Relaxed structures from a DFT study of a free-standing (-101) film of 8 cation layers cut from monoclinic (P21/c) HfO2; with 1 HF taken up on each face per 35 Å² cell

They can include metastable forms, forms that only their symmetry keeps from distorting, and reference structures, such as a clean host or a free molecule. Many lattices were held, and may come from another functional. Learned potentials proposed many of the starting structures, and made any amorphous part.

A film (2 F, 2 H, 16 Hf and 32 O atoms), relaxed in r2SCAN+rVV10:
52
Lattice="5.1829 0 0 0 6.6928 0 0 0 32.2" pbc="T T F"
F 2.385 2.448 7.019
H 1.541 4.997 7.339
O 2.04 4.83 8.143
Hf 2.455 2.722 8.917
O 1.384 0.875 9.124
O 3.849 1.226 9.336
Hf 2.752 6.153 9.572
O 3.628 4.191 9.867
O 0.949 3.072 10.256
Hf 0.213 1.124 10.798
O 1.304 5.806 11.011
O 3.965 6.268 11.327
Hf 4.975 4.314 11.405
O 4.278 2.424 11.972
O 1.718 1.279 12.242
Hf 2.378 6.061 12.895
O 1.333 4.086 13.005
O 3.845 4.547 13.263
Hf 2.801 2.584 13.387
O 3.459 0.662 14.033
O 0.858 6.247 14.227
Hf 0.21 4.312 14.837
O 1.254 2.342 14.977
O 3.926 2.816 15.236
Hf 4.97 0.85 15.396
O 4.322 5.608 16.013
O 1.73 4.508 16.188
Hf 2.378 2.573 16.805
O 1.334 0.607 16.964
O 3.845 1.081 17.223
Hf 2.801 5.804 17.363
O 3.45 3.869 17.973
O 0.868 2.761 18.167
Hf 0.21 0.84 18.814
O 1.254 5.569 18.937
O 3.925 6.03 19.196
Hf 4.969 4.054 19.305
O 4.309 2.144 19.958
O 1.685 0.998 20.231
Hf 2.384 5.801 20.796
O 1.374 3.848 20.873
O 3.895 4.309 21.189
Hf 2.805 2.299 21.403
O 3.543 0.351 21.941
O 1.039 5.924 22.337
Hf 0.161 3.961 22.629
O 1.259 2.197 22.865
O 3.976 2.546 23.076
Hf 5.047 0.699 23.283
O 4.626 5.285 24.054
H 4.126 5.118 24.857
F 4.981 0.966 25.181
